Relaxed structures: P-6m2 WN(10-10) on P-6m2 TaN(10-10)

1 cell of WN(10-10) on 1 of TaN(10-10), with [0001] along [0001]; the film is strained by +3.0% and −0.2% in the plane and −0.8% along its normal. The learned potential PET-MAD placed the film on the substrate, for up to three pairs of terminations. DFT then relaxed up to 6 Å on each side of the interface, with the rest of the substrate held and the rest of the film rigid, and the same atoms of each slab alone.

The interface (10 N, 5 Ta and 5 W atoms), relaxed in r2SCAN+rVV10:
20
Lattice="2.8808 0 0 0 2.9305 0 0 0 35.84" pbc="T T F"
Ta 0.001 0.002 6.591
N 1.439 1.467 7.426
Ta 0.002 1.465 9.109
N 1.438 2.929 9.96
Ta 0 0 11.643
N 1.44 1.465 12.489
Ta 0 1.465 14.183
N 1.44 0 15.031
Ta 2.88 0 16.744
N 1.439 1.466 17.395
N 2.88 0.001 18.989
W 1.444 1.465 19.531
N 2.879 1.466 21.226
W 1.429 0.001 21.99
N 2.872 2.93 23.651
W 1.435 1.466 24.454
N 2.876 1.468 26.081
W 1.445 0.003 26.915
N 0.002 0.003 28.557
W 1.438 1.467 29.245

The strained slab of P-6m2 WN(10-10) alone (5 N and 5 W atoms), relaxed in r2SCAN+rVV10:
10
Lattice="2.8808 0 0 0 2.9305 0 0 0 24" pbc="T T F"
N 2.865 0.01 6.813
W 1.425 1.475 7.491
N 2.866 1.475 9.154
W 1.424 0.01 9.903
N 2.863 0.009 11.57
W 1.425 1.476 12.372
N 2.867 1.478 13.999
W 1.436 0.013 14.834
N 2.873 0.013 16.476
W 1.428 1.477 17.163
